Relaxed point defects in PbI2 (Pnnm)

Each is one defect in a periodic cell, named by the atoms that it adds and removes. Nearby atoms may have rearranged, and its site needn't be the most stable one. Unless it was free, the lattice is the bulk crystal's, which may come from another functional.

One interstitial H atom (HI32Pb16, charge +1), loosely relaxed in r2SCAN+rVV10:
49
Lattice="-7.2916 -7.7241 9.3086 7.2916 -7.7241 9.3086 -7.2916 7.7241 9.3086" pbc="T T T"
I -1.865 1.134 2.384
I -1.728 -2.735 4.644
Pb 3.614 -3.941 6.935
Pb -3.553 -3.788 6.918
I -5.398 -1.151 6.975
I -1.869 1.147 7.011
Pb 0.012 -7.708 9.332
I -5.642 -5.045 9.337
I 1.794 -5.026 9.336
H -7.2 -3.936 9.318
I -1.742 -2.73 9.338
Pb 0.003 -0.031 9.335
Pb -7.184 0.135 9.319
I -5.501 2.765 9.327
I -5.4 -8.888 11.64
I -1.925 -6.548 11.638
I 1.894 -8.894 11.651
Pb 3.628 -3.931 11.724
I -5.396 -1.139 11.679
I -1.868 1.149 11.662
Pb -3.551 -3.768 11.766
I -1.734 -10.43 13.994
Pb -7.239 -7.735 14.022
Pb -0.021 -7.727 13.951
I -5.543 -5.024 13.961
I 1.776 -5.016 13.98
I -9.014 -2.716 13.98
I -1.724 -2.736 14.042
Pb -7.315 -0.003 14.007
I -5.527 2.709 13.979
I -5.348 -8.907 16.341
I -1.878 -6.583 16.326
Pb -3.72 -3.916 16.32
Pb -10.878 -3.844 16.307
I -12.703 -1.174 16.335
I -5.407 -1.166 16.318
I -1.873 1.123 16.289
I -9.217 1.16 16.329
I -1.528 -10.516 18.618
I -1.765 -2.84 18.642
I -9.043 -2.682 18.641
Pb -0.123 -0.2 18.645
I -5.578 -5.028 18.652
I -5.354 -8.909 20.946
I -1.884 -6.596 20.936
Pb -3.704 -3.918 20.973
Pb -10.881 -3.841 20.972
Pb -7.241 -7.731 23.267
I -5.546 -5.021 23.324

One interstitial H atom (HI32Pb16, charge -1), loosely relaxed in r2SCAN+rVV10:
49
Lattice="-7.2916 -7.7241 9.3086 7.2916 -7.7241 9.3086 -7.2916 7.7241 9.3086" pbc="T T T"
Pb -0.019 -0.004 4.656
I -1.806 -2.669 4.828
Pb 3.587 -3.886 6.974
I -1.853 1.26 6.976
I -5.317 -1.206 7.087
Pb -3.545 -4.245 7.454
Pb 7.2 -7.717 9.305
H -3.087 -5.093 9.313
I 1.644 -4.991 9.31
I -6.157 -4.772 9.299
I -1.791 -2.296 9.307
Pb -7.2 0.004 9.309
I -5.505 2.743 9.308
Pb -3.552 -4.249 11.145
I -5.318 -1.214 11.533
I -5.406 -8.826 11.596
I 5.319 -6.592 11.65
Pb 3.588 -3.884 11.643
I -1.86 1.254 11.635
I 1.93 -8.931 11.668
I -1.764 -6.783 11.743
I -9.124 1.155 11.669
I -1.809 -2.671 13.781
Pb -7.148 -0.11 13.82
I -5.461 -5.107 13.898
I -9.024 -2.755 13.897
I -5.573 2.711 13.919
I -1.733 -10.478 14.027
I 1.72 -5.012 14.006
Pb -0.024 -0.003 13.957
Pb 0.146 -7.836 14.108
Pb -3.554 -3.862 16.11
I -9.062 0.933 16.185
I -5.412 -8.867 16.264
I -1.833 -6.569 16.257
Pb -10.934 -3.816 16.268
I -5.37 -1.213 16.257
I -12.705 -1.108 16.321
I -1.98 1.126 16.275
I -2.093 -10.142 18.616
Pb -7.162 -7.5 18.615
I -5.391 -4.891 18.615
I -9.024 -2.743 18.617
I -1.776 -2.719 18.613
Pb -7.233 -0.073 18.619
I -5.413 -8.865 20.97
Pb -10.934 -3.816 20.965
Pb -3.558 -3.863 21.119
I -5.47 -5.102 23.329
